Relaxed surfaces of MnNi2GaSc2 (P-3m1)

Miller indices refer to the conventional cell with roughly a = 5.1 Å, c = 11.8 Å. A slab's termination, or an adsorbate's site, needn't be the most stable one. Unless it was free, the lattice is the bulk crystal's, which may come from another functional.

A (0001) slab (6 Ga, 6 Mn, 12 Ni and 12 Sc atoms), relaxed in r2SCAN with the first 12 atoms held:
36
Lattice="5.0686 0 0 0 8.8202 0 0 0 25.6148" pbc="T T F"
Ni 1.27 0.741 11.331
Ni 3.809 0.738 11.332
Ni 2.54 2.951 11.327
Ni 1.275 5.148 11.332
Ni 3.804 5.151 11.331
Ni 0.006 7.361 11.327
Sc 0.011 2.946 12.725
Sc 2.545 7.356 12.725
Ga 2.536 1.483 13.282
Ga 0.002 5.893 13.282
Sc 5.014 0.008 13.835
Sc 2.48 4.418 13.835
Ni 0.007 1.526 7.641
Ni 1.234 3.657 7.642
Ni 3.85 3.657 7.641
Ni 2.541 5.936 7.641
Ni 1.316 8.067 7.641
Ni 3.768 8.067 7.642
Sc 2.541 1.476 8.597
Sc 0.006 5.886 8.597
Ga 0.008 0.009 9.454
Ga 2.543 4.419 9.454
Sc 0.005 2.948 9.836
Sc 2.539 7.358 9.836
Mn 2.499 0.019 15.477
Mn 1.323 2.188 15.462
Mn 3.857 2.254 15.481
Mn 5.033 4.429 15.477
Mn 3.858 6.598 15.462
Mn 1.323 6.664 15.481
Sc 4.99 0.017 16.885
Sc 2.456 4.427 16.885
Ga 0.025 2.949 17.687
Ga 2.559 7.359 17.687
Sc 2.565 1.489 18.003
Sc 0.031 5.899 18.003

A (01-11) slab (12 Ga, 12 Mn, 24 Ni and 24 Sc atoms), relaxed in r2SCAN with the first 33 atoms held:
72
Lattice="5.0686 0 0 -2.5343 12.8811 0 0 0 31.0101" pbc="T T F"
Sc 2.535 9.603 12.112
Ni -1.26 7.122 12.226
Ni 1.27 7.124 12.229
Ga 2.536 0.476 12.309
Sc -0.054 4.521 12.394
Mn 2.469 3.009 12.95
Sc -0.054 1.498 13.507
Ga 2.536 5.543 13.592
Ni -1.264 11.776 13.672
Ni 1.275 11.777 13.674
Sc 0.001 9.297 13.789
Ni 2.54 7.882 14.305
Sc 0.011 6.566 14.777
Mn 1.319 3.746 14.997
Mn 3.854 3.778 15.05
Ga 2.544 10.202 15.023
Sc 2.545 0.957 15.269
Ni 2.54 12.523 15.741
Sc 0.001 11.108 16.258
Ni -1.264 8.628 16.375
Ni 1.275 8.627 16.372
Ga 0.002 1.98 16.454
Sc 2.48 6.025 16.54
Mn -0.065 4.514 17.096
Sc 2.48 3.003 17.652
Ga 0.002 7.048 17.738
Ni 1.275 0.401 17.82
Ni 3.804 0.4 17.817
Sc 2.535 10.801 17.934
Ni 0.006 9.386 18.451
Sc 2.545 8.07 18.923
Mn 3.854 5.25 19.142
Ga 0.009 11.707 19.169
Ni 2.532 9.175 7.831
Sc -0.008 8.361 8.022
Ga 2.503 11.643 8.15
Sc 2.515 3.277 8.154
Ni 1.353 5.853 8.342
Ni 3.731 5.87 8.343
Mn -0.068 1.323 8.594
Sc -0.063 12.638 9.209
Ga 0.002 4.049 9.302
Ni -1.282 10.273 9.639
Ni 1.262 10.271 9.636
Sc 2.529 7.723 9.75
Ni 0.007 6.376 10.246
Sc 2.545 4.99 10.644
Mn 1.334 2.218 10.7
Mn 3.833 2.228 10.688
Ga 0.001 8.69 10.932
Sc 2.542 12.363 11.108
Ni -0.005 11.034 11.63
Mn 1.324 5.314 19.207
Sc 0.011 2.459 19.383
Ni 2.543 1.145 19.849
Sc 2.538 12.552 20.376
Ga 2.546 3.513 20.531
Ni -1.239 10.091 20.535
Ni 1.252 10.098 20.53
Sc -0.048 7.531 20.706
Mn 2.504 5.951 21.375
Ni 1.237 1.964 21.848
Ni 3.848 1.959 21.845
Sc -0.059 4.551 21.751
Ga 2.543 8.563 21.965
Sc 0.01 12.553 22.126
Ni 2.532 11.056 22.454
Sc 0.014 9.606 22.921
Ga 0.012 0.443 23.186
Sc 2.561 3.542 23.36
Mn 1.293 6.756 23.38
Mn -1.204 6.691 23.534

A (01-13) slab (12 Ga, 12 Mn, 24 Ni and 24 Sc atoms, net moment 0.8 μB), relaxed in r2SCAN with the first 27 atoms held:
72
Lattice="5.0686 0 0 -2.5343 17.9233 0 0 0 27.1951" pbc="T T F"
Sc 0.011 9.008 11.647
Mn 2.469 13.006 11.621
Sc 0.011 17.005 11.596
Ni 1.27 1.649 12.058
Ni 3.809 1.646 12.056
Ga 2.536 10.463 12.225
Sc 0.001 4.297 12.436
Ni 2.54 8.06 12.674
Sc -0.054 11.924 12.814
Ga 2.544 5.671 13.111
Mn 1.319 14.606 13.095
Mn -1.215 14.659 13.127
Sc 2.48 17.341 13.409
Ni 2.54 3.281 13.548
Sc 0.001 7.044 13.787
Ga 2.536 0.878 13.997
Ni -1.26 9.695 14.166
Ni 1.27 9.693 14.164
Sc 0.011 2.333 14.575
Sc 2.545 12.26 14.626
Mn -0.065 16.258 14.601
Ni 1.275 4.898 15.036
Ni 3.804 4.9 15.037
Ga 0.002 13.715 15.204
Sc 2.535 7.549 15.415
Ni 0.006 11.311 15.653
Sc 2.48 15.175 15.793
Sc 2.494 10.895 7.569
Ga 0.048 12.306 7.953
Ni 1.377 3.351 8.522
Ni 3.709 3.352 8.521
Mn -0.017 9.636 8.539
Sc 2.543 13.926 8.614
Sc 2.519 5.762 8.701
Ga -0.007 7.192 9.223
Sc 2.554 1.001 9.272
Ni -1.202 16.301 9.308
Ni 1.149 16.314 9.339
Ni -0.001 4.837 9.781
Sc 2.499 8.635 9.911
Mn -1.211 11.346 10.025
Mn 1.326 11.378 10.067
Ga 0.01 2.33 10.151
Sc -0.064 14.076 10.448
Ni -2.531 17.918 10.603
Sc 2.537 3.721 10.806
Ga 2.542 15.502 11.089
Ni 1.284 6.47 11.18
Ni 3.783 6.465 11.174
Ga 0.006 8.947 16.011
Mn 1.3 0 16.123
Mn 3.829 0.034 16.177
Sc 2.476 2.763 16.42
Ni 0.009 6.557 16.444
Sc 2.54 10.332 16.727
Ga 0.004 4.21 17.01
Ni -1.237 12.874 17.159
Ni 1.247 12.882 17.158
Sc 0.012 15.643 17.425
Mn -0.072 1.628 17.678
Sc 2.582 5.686 17.667
Ni 1.332 8.13 17.792
Ni 3.75 8.129 17.792
Ga 2.525 16.923 18.248
Sc 0.006 10.482 18.523
Ni 2.545 14.53 18.467
Sc 2.431 0.631 18.782
Mn 3.878 3.297 19.149
Mn 1.381 3.411 19.137
Ni 2.541 9.714 19.088
Ga 2.545 12.088 19.122
Sc 0.012 13.522 19.367

A (10-11) slab (12 Ga, 12 Mn, 24 Ni and 24 Sc atoms, net moment 1.5 μB), relaxed in r2SCAN with the first 24 atoms held:
72
Lattice="5.0686 0 0 -2.5343 12.8916 0 0 0 29.9933" pbc="T T F"
Sc 0.001 4.074 13.169
Sc 2.48 8.349 13.167
Sc 2.545 0.035 13.257
Ni 0.006 1.346 13.742
Ni 2.54 5.49 13.684
Mn -0.065 9.864 13.713
Sc 0.011 6.801 14.169
Sc 2.535 2.762 14.256
Sc 2.48 11.379 14.259
Ga 2.536 6.822 15.734
Ni 1.27 0.587 15.807
Ni 3.809 0.587 15.804
Ga 0.009 2.661 15.784
Ni 1.27 4.735 15.761
Ni 3.809 4.735 15.764
Mn -1.215 9.112 15.753
Mn 1.319 9.102 15.815
Ga 0.002 11.391 15.834
Sc 2.535 2.561 17.312
Sc -0.054 6.835 17.309
Sc 2.545 11.412 17.399
Ni 0.006 3.976 17.826
Mn 2.469 8.35 17.855
Ni 0.006 12.723 17.884
Mn -1.222 12.221 7.339
Ga 2.507 9.81 7.402
Mn 1.289 12.207 7.376
Ga 2.541 1.608 7.538
Ga 0.005 5.714 7.505
Ni 1.222 3.653 7.829
Ni 3.857 3.654 7.833
Ni -1.317 7.767 7.778
Ni 1.293 7.771 7.778
Sc -0.068 9.834 8.846
Sc 2.53 5.61 8.896
Sc 0 1.55 9.022
Mn 2.455 11.423 9.453
Ni -0.009 6.948 9.63
Ni 2.539 2.779 9.673
Sc 2.47 0.01 10.093
Sc -0.002 4.282 10.149
Sc 2.532 8.327 10.072
Mn 1.318 10.642 11.548
Ga -0.002 8.36 11.615
Mn -1.209 10.633 11.603
Ga 0 0.021 11.659
Ni 1.276 2.097 11.69
Ni 3.8 2.101 11.693
Ga 2.536 4.187 11.655
Ni 1.268 6.254 11.656
Ni 3.802 6.25 11.654
Sc 0.003 1.273 18.342
Sc 2.536 5.288 18.364
Sc -0.068 9.821 18.357
Ga 2.541 1.142 19.886
Ni 1.252 3.23 19.911
Ni 3.797 3.236 19.902
Ga 0.003 5.317 19.946
Ga 2.532 9.875 19.938
Ni -1.237 11.952 19.882
Ni 1.251 11.957 19.879
Mn 1.32 7.594 20.049
Mn -1.213 7.597 20.076
Sc 0.011 0.88 21.301
Sc 0.002 10.052 21.401
Sc 2.5 5.28 21.523
Ni 2.524 2.421 21.884
Ni 2.531 11.253 21.946
Sc -0.069 3.596 22.345
Mn -0.063 6.821 22.274
Sc 2.483 8.576 22.576
Sc 0.02 12.801 22.645
